Relaxed structures: Pnma LaGaO3(001) on Pnnm CaBr2(010)

2 cells of LaGaO3(001) on 3 of CaBr2(010), with [010] along [101]; the film is strained by +4.0% and −3.4% in the plane and −0.2% along its normal. The learned potential PET-MAD placed the film on the substrate, for up to three pairs of terminations. DFT then relaxed up to 6 Å on each side of the interface, with the rest of the substrate held and the rest of the film rigid, and the same atoms of each slab alone.

The interface (36 Br, 18 Ca, 28 Ga, 28 La and 84 O atoms), relaxed in r2SCAN+rVV10:
194
Lattice="4.3331 6.5956 0 -8.6662 6.5956 0 0 0 53.76" pbc="T T F"
Br -4.327 4.556 7.376
Br 0.006 4.556 7.376
Br -4.327 11.151 7.376
Ca -2.162 3.348 8.687
Ca 2.171 3.348 8.687
Ca -2.162 9.943 8.687
Br 0.004 1.597 9.649
Br -4.329 8.193 9.649
Br 0.004 8.193 9.649
Br -6.498 4.977 11.016
Br -2.165 4.977 11.016
Br 2.168 4.977 11.016
Ca -4.332 6.592 12.043
Ca 0.002 6.592 12.043
Ca -4.332 13.187 12.043
Br -6.5 8.081 13.235
Br -2.167 8.081 13.235
Br 2.167 8.081 13.235
Br -4.333 4.783 14.284
Br 0 4.783 14.284
Br -4.333 11.379 14.284
Ca -2.167 3.298 15.483
Ca 2.167 3.298 15.483
Ca -2.167 9.893 15.483
Br 0 1.812 16.683
Br -4.333 8.408 16.683
Br 0 8.408 16.683
Br -6.5 5.11 17.732
Br -2.167 5.11 17.732
Br 2.167 5.11 17.732
Ca 0 0 18.932
Ca -4.333 6.596 18.932
Ca 0 6.596 18.932
Br -6.5 8.081 20.131
Br -2.167 8.081 20.131
Br 2.167 8.081 20.131
Br -4.333 4.783 21.18
Br 0 4.783 21.18
Br -4.333 11.379 21.18
Ca -6.471 9.837 22.329
Ca -2.224 3.295 22.373
Ca -2.149 9.906 22.448
Br -0.049 1.662 23.162
Br -0.02 8.209 23.39
Br -4.281 8.27 23.442
Br 2.417 5.248 24.355
Br -2.482 4.834 24.914
Br -6.432 4.997 25.131
Ca -0.001 6.069 25.54
Ca 0.094 0.215 25.63
Ca -4.509 7.103 26.13
Br -6.866 8.961 26.098
Br -1.86 8.023 26.5
Br 2.09 8.199 26.565
O -0.11 5.467 27.7
O -8.406 6.59 27.872
O -4.537 8.805 27.889
O -4.111 3.405 28.031
O -4.573 6.167 28.319
La -2.16 4.387 28.618
O -0.049 2.832 28.835
Ga -0.987 1.093 28.89
La -6.54 7.84 28.932
La 0.013 7.816 28.895
La -4.327 11.038 28.912
Ga -5.285 4.488 28.978
Ga 0.933 4.57 28.969
Ga -3.342 7.921 28.979
O 2.129 6.169 29.178
O -2.261 9.622 29.267
O -2.193 6.669 29.832
O 2.254 3.506 29.93
O -2.278 2.302 30.052
O -6.535 5.666 30.089
O -0.133 0.662 30.549
O -4.433 4.077 30.619
O 0.02 5.087 30.554
O -4.306 8.328 30.59
O -0.089 7.831 31.308
O -4.319 11.077 31.331
Ga -3.303 2.904 31.631
La -0.076 2.867 31.596
Ga -7.636 6.188 31.644
Ga -1.126 6.182 31.649
La -4.349 6.182 31.671
La 2.111 6.223 31.653
Ga -5.446 9.494 31.681
La -2.208 9.552 31.699
O -6.583 7.899 31.943
O -2.191 4.551 31.996
O 2.118 4.068 32.813
O -2.242 7.341 32.801
O -2.263 1.789 32.91
O -6.588 5.117 32.947
O -0.106 0.09 33.145
O -4.428 3.394 33.16
O -0.05 5.732 33.25
O -4.402 9.005 33.271
O -0.06 2.912 34.014
O -4.393 6.21 34.014
Ga -1.116 1.235 34.401
Ga -5.449 4.532 34.401
La -2.135 4.471 34.438
Ga 1.051 4.533 34.402
La -6.468 7.769 34.438
Ga -3.282 7.83 34.402
La -0.098 7.888 34.369
La -4.431 11.186 34.369
O 2.158 6.155 34.79
O -2.175 9.452 34.79
O 2.1 3.343 35.607
O -2.233 6.64 35.607
O 0.14 0.651 35.752
O -2.028 2.3 35.8
O -4.193 3.949 35.752
O -6.361 5.598 35.8
O -0.066 4.991 35.948
O -4.399 8.289 35.948
O -0.009 7.804 36.765
O -4.342 11.102 36.765
La 0.03 2.823 37.118
La -4.303 6.121 37.118
Ga -3.283 2.884 37.153
Ga -7.616 6.181 37.153
Ga -1.116 6.181 37.153
La 2.068 6.237 37.187
Ga -5.449 9.479 37.153
La -2.265 9.535 37.187
O -2.227 4.559 37.541
O -6.56 7.857 37.541
O 2.164 4.071 38.356
O -2.169 7.369 38.356
O -0.208 0.168 38.502
O -4.541 3.466 38.502
O -2.375 1.816 38.553
O -6.708 5.114 38.553
O -0.001 5.721 38.699
O -4.334 9.019 38.699
O -0.06 2.912 39.515
O -4.393 6.21 39.515
Ga -1.116 1.235 39.902
Ga -5.449 4.532 39.902
La -2.135 4.471 39.938
Ga 1.051 4.533 39.903
La -6.468 7.769 39.938
Ga -3.282 7.83 39.903
La -0.098 7.888 39.87
La -4.431 11.186 39.87
O 2.158 6.155 40.291
O -2.175 9.452 40.291
O 2.1 3.343 41.108
O -2.233 6.64 41.108
O -2.089 2.338 41.172
O -6.422 5.636 41.172
O 0.14 0.651 41.253
O -4.193 3.949 41.253
O -0.017 5.028 41.483
O -4.35 8.326 41.483
O -0.055 7.833 42.337
O -4.388 11.131 42.337
La -0.01 2.814 42.629
Ga -3.267 2.87 42.647
La -4.343 6.112 42.629
Ga -7.6 6.168 42.647
Ga -1.112 6.149 42.653
La 2.11 6.15 42.68
Ga -5.445 9.447 42.653
La -2.223 9.448 42.68
O -2.188 4.517 42.991
O -6.521 7.814 42.991
O -2.15 1.735 43.709
O 2.049 3.966 43.695
O -6.483 5.033 43.709
O -2.284 7.263 43.695
O 0.008 0.187 44.246
O -4.325 3.485 44.246
O -0.062 5.593 44.351
O -4.395 8.891 44.351
O -0.052 2.866 45.179
O -4.385 6.164 45.179
Ga -1.315 1.314 45.336
Ga 1.227 4.424 45.335
Ga -5.648 4.612 45.336
Ga -3.106 7.722 45.335
La -2.193 4.519 45.41
La -6.526 7.817 45.41
La -0.054 7.848 45.495
La -4.387 11.146 45.495
O 2.194 6.155 45.66
O -2.139 9.453 45.66
O -2.513 2.348 46.38
O -6.846 5.646 46.38
O -1.924 6.702 46.383
O -6.257 10 46.383

The strained slab of Pnma LaGaO3(001) alone (28 Ga, 28 La and 84 O atoms), relaxed in r2SCAN+rVV10:
140
Lattice="4.3331 6.5956 0 -8.6662 6.5956 0 0 0 32" pbc="T T F"
O -4.061 3.367 6.81
O -0.303 5.568 6.773
O -8.395 6.665 6.81
O -4.636 8.866 6.773
O -0.045 2.823 7.545
O -4.379 6.12 7.546
La -2.201 4.514 7.681
La -6.534 7.81 7.68
La -0.017 7.793 7.743
La -4.352 11.092 7.743
Ga -0.934 1.121 7.83
Ga -5.267 4.418 7.83
Ga 0.866 4.598 7.841
Ga -3.467 7.896 7.841
O 2.069 6.287 7.972
O -2.266 9.588 7.972
O 2.214 3.538 8.745
O -2.119 6.837 8.742
O -2.235 2.336 8.924
O -6.568 5.635 8.926
O -0.156 0.671 9.483
O -4.489 3.968 9.482
O 0.03 5.06 9.486
O -4.302 8.357 9.486
O -0.012 7.784 10.184
O -4.345 11.082 10.184
Ga -3.303 2.877 10.51
La -0.047 2.861 10.505
Ga -7.637 6.175 10.51
La -4.382 6.159 10.505
Ga -1.121 6.201 10.544
La 2.104 6.228 10.518
Ga -5.454 9.499 10.543
La -2.23 9.525 10.518
O -2.252 4.601 10.807
O -6.585 7.899 10.808
O 2.102 4.068 11.672
O -2.231 7.366 11.672
O -2.241 1.8 11.78
O -6.574 5.098 11.781
O -0.09 0.084 12.031
O -4.423 3.382 12.031
O -0.079 5.716 12.145
O -4.412 9.014 12.145
O -0.064 2.913 12.884
O -4.397 6.211 12.884
La -0.101 7.889 13.239
La -4.434 11.187 13.239
Ga -1.119 1.236 13.271
Ga -5.452 4.533 13.271
La -2.139 4.472 13.307
Ga 1.047 4.534 13.272
La -6.472 7.77 13.307
Ga -3.286 7.831 13.272
O 2.155 6.155 13.66
O -2.178 9.453 13.66
O 2.097 3.343 14.477
O -2.236 6.641 14.477
O 0.137 0.652 14.622
O -4.196 3.95 14.622
O -2.031 2.301 14.67
O -6.364 5.599 14.67
O -0.07 4.992 14.818
O -4.403 8.29 14.818
O -0.012 7.805 15.635
O -4.345 11.103 15.635
La 0.027 2.824 15.988
Ga -3.286 2.884 16.023
La -4.306 6.122 15.988
Ga -7.619 6.182 16.023
Ga -1.12 6.182 16.023
Ga -5.453 9.48 16.023
La 2.065 6.238 16.057
La -2.268 9.536 16.057
O -2.23 4.56 16.41
O -6.563 7.858 16.41
O 2.161 4.072 17.226
O -2.172 7.369 17.226
O -0.211 0.169 17.372
O -2.378 1.817 17.422
O -4.545 3.467 17.372
O -6.711 5.115 17.422
O -0.004 5.722 17.569
O -4.337 9.02 17.569
O -0.064 2.913 18.385
O -4.397 6.211 18.385
La -0.101 7.889 18.74
La -4.434 11.187 18.74
Ga -1.119 1.236 18.772
Ga -5.452 4.533 18.772
La -2.139 4.472 18.808
Ga 1.047 4.534 18.773
La -6.472 7.77 18.808
Ga -3.286 7.831 18.773
O 2.155 6.155 19.16
O -2.178 9.453 19.16
O -2.093 2.339 20.041
O 2.097 3.343 19.978
O -6.426 5.637 20.041
O -2.236 6.641 19.978
O 0.137 0.652 20.122
O -4.196 3.95 20.122
O -0.02 5.029 20.352
O -4.353 8.327 20.352
O -0.058 7.834 21.206
O -4.391 11.132 21.206
La -0.014 2.815 21.498
Ga -3.271 2.871 21.517
La -4.347 6.113 21.498
Ga -7.604 6.169 21.517
Ga -1.115 6.15 21.523
La 2.107 6.151 21.549
Ga -5.448 9.448 21.523
La -2.226 9.448 21.549
O -2.192 4.518 21.861
O -6.525 7.815 21.861
O -2.153 1.736 22.579
O 2.046 3.966 22.565
O -6.486 5.034 22.579
O -2.287 7.264 22.565
O 0.005 0.188 23.116
O -4.328 3.486 23.116
O -0.066 5.594 23.221
O -4.399 8.892 23.221
O -0.055 2.867 24.049
O -4.388 6.165 24.049
Ga -1.318 1.315 24.206
Ga 1.224 4.425 24.205
Ga -5.651 4.613 24.206
Ga -3.109 7.723 24.205
La -2.196 4.52 24.279
La -6.529 7.818 24.279
La -0.057 7.849 24.364
La -4.39 11.147 24.364
O 2.19 6.156 24.53
O -2.143 9.454 24.53
O -2.516 2.349 25.25
O -6.849 5.647 25.25
O -1.927 6.703 25.253
O -6.26 10.001 25.253

The interface (36 Br, 18 Ca, 28 Ga, 28 La and 84 O atoms), relaxed in r2SCAN+rVV10:
194
Lattice="4.3331 6.5956 0 -8.6662 6.5956 0 0 0 53.76" pbc="T T F"
Br -4.327 4.556 7.319
Br 0.006 4.556 7.319
Br -4.327 11.151 7.319
Ca -2.162 3.348 8.63
Ca 2.171 3.348 8.63
Ca -2.162 9.943 8.63
Br 0.004 1.597 9.593
Br -4.329 8.193 9.593
Br 0.004 8.193 9.593
Br -6.498 4.977 10.959
Br -2.165 4.977 10.959
Br 2.168 4.977 10.959
Ca -4.332 6.592 11.986
Ca 0.002 6.592 11.986
Ca -4.332 13.187 11.986
Br -6.5 8.081 13.178
Br -2.167 8.081 13.178
Br 2.167 8.081 13.178
Br -4.333 4.783 14.227
Br 0 4.783 14.227
Br -4.333 11.379 14.227
Ca -2.167 3.298 15.427
Ca 2.167 3.298 15.427
Ca -2.167 9.893 15.427
Br 0 1.812 16.626
Br -4.333 8.408 16.626
Br 0 8.408 16.626
Br -6.5 5.11 17.675
Br -2.167 5.11 17.675
Br 2.167 5.11 17.675
Ca 0 0 18.875
Ca -4.333 6.596 18.875
Ca 0 6.596 18.875
Br -6.5 8.081 20.074
Br -2.167 8.081 20.074
Br 2.167 8.081 20.074
Br -4.333 4.783 21.124
Br 0 4.783 21.124
Br -4.333 11.379 21.124
Ca -2.191 9.941 22.233
Ca -2.086 3.146 22.41
Ca 2.154 3.322 22.366
Br -0.129 8.243 23.09
Br 0.201 1.507 23.293
Br -4.319 8.357 23.393
Br -1.985 5.285 24.373
Br -2.249 11.552 24.731
Br 1.939 4.902 25.089
Ca -4.271 6.363 25.515
Ca -0.031 6.96 25.622
Br -2.187 2.035 25.693
Ca 4.254 6.559 26.015
Br -6.154 8.234 26.597
Br -2.369 8.592 26.66
O -4.398 5.792 27.703
O -4.169 11.515 27.75
O -0.188 1.152 27.915
O -1.737 4.118 27.909
O 0.227 7.062 27.882
La -2.208 1.829 28.733
La -2.025 11.323 28.683
Ga -3.193 4.815 28.816
O -0.049 9.796 28.811
La -0.01 4.995 28.94
La -4.233 7.807 29.005
Ga -0.965 8.093 28.992
Ga -7.536 8.302 28.975
Ga -5.36 11.378 29.073
O 2.062 3.361 29.185
O -2.148 6.562 29.313
O 2.338 6.136 29.95
O -6.582 6.968 29.909
O -2.302 9.252 29.995
O -2.298 3.821 30.447
O -4.349 5.532 30.381
O 0.054 2.178 30.482
O -0.032 7.645 30.624
O -4.396 10.941 30.613
O -4.445 8.182 31.338
O 0.062 4.919 31.353
La -0.014 9.878 31.612
Ga -1.052 3.197 31.711
La -2.097 6.406 31.742
Ga -5.407 6.464 31.676
Ga 1.122 6.548 31.702
La -6.471 9.791 31.746
Ga -3.249 9.781 31.666
La -4.346 13.161 31.679
O -2.136 11.428 32.005
O 2.264 8.085 32.076
O 2.22 5.341 32.848
O -6.439 7.564 32.944
O -2.181 8.607 32.851
O 0.147 2.681 33.135
O -1.994 4.293 33.09
O -4.213 5.956 33.12
O 0.036 6.971 33.299
O -4.304 10.26 33.282
O 0.038 9.779 34.05
O -4.295 13.077 34.05
La 0.076 4.803 34.405
Ga -3.239 4.861 34.437
La -4.257 8.101 34.405
Ga -7.572 8.158 34.437
Ga -1.073 8.158 34.438
Ga -5.406 11.456 34.438
La 2.113 8.219 34.473
La -2.22 11.517 34.473
O -2.18 6.536 34.826
O -6.513 9.834 34.826
O 2.211 6.05 35.643
O -2.122 9.348 35.643
O -0.162 2.146 35.788
O -2.327 3.795 35.836
O -4.495 5.444 35.788
O -6.66 7.093 35.836
O 0.044 7.699 35.984
O -4.289 10.997 35.984
O -0.013 4.886 36.801
O -4.346 8.184 36.801
Ga -1.072 3.212 37.189
Ga -5.405 6.509 37.189
La -2.09 6.454 37.223
Ga 1.094 6.51 37.188
La 4.281 6.57 37.154
La -6.423 9.751 37.223
Ga -3.239 9.807 37.188
La -0.052 9.867 37.154
O 2.205 8.131 37.576
O -2.128 11.429 37.576
O 2.147 5.322 38.392
O -2.186 8.62 38.392
O 0.186 2.629 38.538
O -4.147 5.927 38.538
O -1.98 4.279 38.588
O -6.313 7.577 38.588
O -0.021 6.969 38.735
O -4.354 10.267 38.735
O 0.038 9.779 39.551
O -4.295 13.077 39.551
La 0.076 4.803 39.906
Ga -3.239 4.861 39.938
La -4.257 8.101 39.906
Ga -7.572 8.158 39.938
Ga -1.073 8.158 39.939
Ga -5.406 11.456 39.939
La 2.113 8.219 39.974
La -2.22 11.517 39.974
O -2.18 6.536 40.327
O -6.513 9.834 40.327
O 2.211 6.05 41.144
O -2.122 9.348 41.144
O -0.162 2.146 41.288
O -4.495 5.444 41.288
O -2.337 3.777 41.351
O -6.67 7.075 41.351
O 0.069 7.723 41.492
O -4.264 11.021 41.492
O -0.087 4.946 42.321
O -4.42 8.243 42.321
Ga -1.084 3.207 42.701
La -2.055 6.446 42.701
Ga -5.417 6.505 42.701
Ga 1.096 6.516 42.692
La -6.388 9.743 42.701
Ga -3.237 9.814 42.692
La -0.018 9.85 42.723
La -4.351 13.148 42.723
O 2.283 8.084 43.123
O -2.05 11.382 43.123
O 2.199 5.323 43.761
O -2.134 8.621 43.761
O 0.286 2.704 43.899
O -4.047 6.002 43.899
O -2.1 4.156 44.187
O -6.433 7.454 44.187
O 0.016 7.037 44.285
O -4.317 10.335 44.285
O 0.079 9.668 45.313
O -4.255 12.966 45.313
Ga 0.97 1.762 45.403
Ga 3.075 4.877 45.381
Ga -3.363 5.06 45.403
Ga -1.258 8.174 45.381
La -0.026 4.785 45.516
La 2.093 8.047 45.531
La -4.359 8.083 45.516
La -2.241 11.345 45.531
O -1.958 6.35 45.831
O -6.291 9.647 45.831
O -0.408 2.506 46.441
O -4.741 5.804 46.441
O 1.829 5.877 46.406
O -2.504 9.175 46.406

The strained slab of Pnma LaGaO3(001) alone (28 Ga, 28 La and 84 O atoms), relaxed in r2SCAN+rVV10:
140
Lattice="4.3331 6.5956 0 -8.6662 6.5956 0 0 0 32" pbc="T T F"
O -0.025 1.321 6.652
O -1.781 4.174 6.724
O -4.506 6.037 6.766
O 0.275 7.262 6.816
O -3.96 10.441 6.855
La -2.094 1.871 7.47
Ga -3.208 4.945 7.628
O -0.079 9.908 7.643
La -6.296 4.796 7.686
La 0.029 5.178 7.681
La -4.198 8.054 7.821
Ga -5.242 11.167 7.904
Ga 1.087 1.658 7.961
Ga -0.854 8.179 7.987
O -6.456 9.725 8.034
O -2.108 6.662 8.13
O 2.463 6.037 8.414
O -6.606 6.923 8.878
O -2.21 9.254 8.974
O -2.263 3.725 9.293
O -4.235 5.513 9.388
O 0.073 2.125 9.454
O 0.025 7.674 9.579
O -4.428 10.939 9.595
O 0.091 4.962 10.146
O -4.433 8.195 10.207
La -4.285 3.331 10.538
Ga -1.039 3.209 10.59
La -2.141 6.443 10.594
Ga -5.389 6.487 10.572
La -6.466 9.77 10.647
Ga -3.23 9.793 10.608
La -4.356 13.126 10.607
Ga 1.061 6.559 10.709
O -2.117 11.435 10.921
O 2.299 8.007 11.007
O 2.195 5.32 11.756
O -2.197 8.596 11.787
O -6.445 7.583 11.858
O -2.021 4.316 11.953
O 0.127 2.724 12.06
O -4.228 5.988 12.063
O -4.299 10.271 12.219
O 0.023 6.967 12.255
O 0.034 9.784 12.975
O -4.299 13.081 12.975
La 0.071 4.808 13.33
La -4.262 8.105 13.33
Ga -3.243 4.865 13.362
Ga -7.577 8.163 13.362
Ga -1.077 8.163 13.363
La 2.109 8.224 13.398
Ga -5.41 11.46 13.363
La -2.224 11.522 13.398
O -2.185 6.541 13.751
O -6.518 9.839 13.751
O 2.206 6.055 14.568
O -2.127 9.353 14.568
O -0.167 2.151 14.713
O -4.5 5.448 14.713
O -2.332 3.8 14.761
O -6.665 7.098 14.761
O 0.04 7.704 14.909
O -4.293 11.002 14.909
O -0.018 4.891 15.726
O -4.351 8.189 15.726
Ga -1.077 3.216 16.113
Ga -5.41 6.514 16.113
La -2.095 6.458 16.148
Ga 1.09 6.514 16.113
La 4.276 6.574 16.079
La -6.428 9.756 16.148
Ga -3.243 9.812 16.113
La -0.057 9.872 16.079
O 2.201 8.136 16.501
O -2.132 11.434 16.501
O 2.143 5.327 17.317
O -2.19 8.625 17.317
O 0.182 2.634 17.463
O -1.985 4.284 17.513
O -4.151 5.932 17.463
O -6.318 7.582 17.513
O -0.026 6.974 17.66
O -4.359 10.272 17.66
O 0.034 9.784 18.476
O -4.299 13.081 18.476
La 0.071 4.808 18.831
La -4.262 8.105 18.831
Ga -3.243 4.865 18.863
Ga -7.577 8.163 18.863
Ga -1.077 8.163 18.864
La 2.109 8.224 18.899
Ga -5.41 11.46 18.864
La -2.224 11.522 18.899
O -2.185 6.541 19.251
O -6.518 9.839 19.251
O 2.206 6.055 20.068
O -2.127 9.353 20.068
O -0.167 2.151 20.213
O -4.5 5.448 20.213
O -2.342 3.782 20.276
O -6.675 7.08 20.276
O 0.064 7.728 20.417
O -4.269 11.025 20.417
O -0.092 4.95 21.245
O -4.425 8.248 21.245
Ga -1.089 3.212 21.626
Ga -5.422 6.509 21.626
La -2.06 6.45 21.626
Ga 1.092 6.521 21.617
La -6.393 9.748 21.626
Ga -3.241 9.819 21.617
La -0.022 9.855 21.648
La -4.355 13.152 21.648
O 2.279 8.089 22.048
O -2.054 11.387 22.048
O 2.195 5.328 22.686
O -2.138 8.626 22.686
O 0.282 2.709 22.824
O -4.051 6.007 22.824
O -2.105 4.161 23.111
O -6.438 7.459 23.111
O 0.012 7.042 23.21
O -4.321 10.34 23.21
O 0.074 9.673 24.237
O -4.259 12.971 24.237
Ga 0.965 1.767 24.328
Ga 3.07 4.881 24.306
Ga -3.368 5.065 24.328
Ga -1.263 8.179 24.306
La -0.031 4.79 24.441
La -4.364 8.088 24.441
La 2.088 8.052 24.456
La -2.245 11.35 24.456
O -1.962 6.354 24.756
O -6.296 9.652 24.756
O 1.824 5.882 25.331
O -2.509 9.18 25.331
O -0.413 2.511 25.366
O -4.746 5.809 25.366
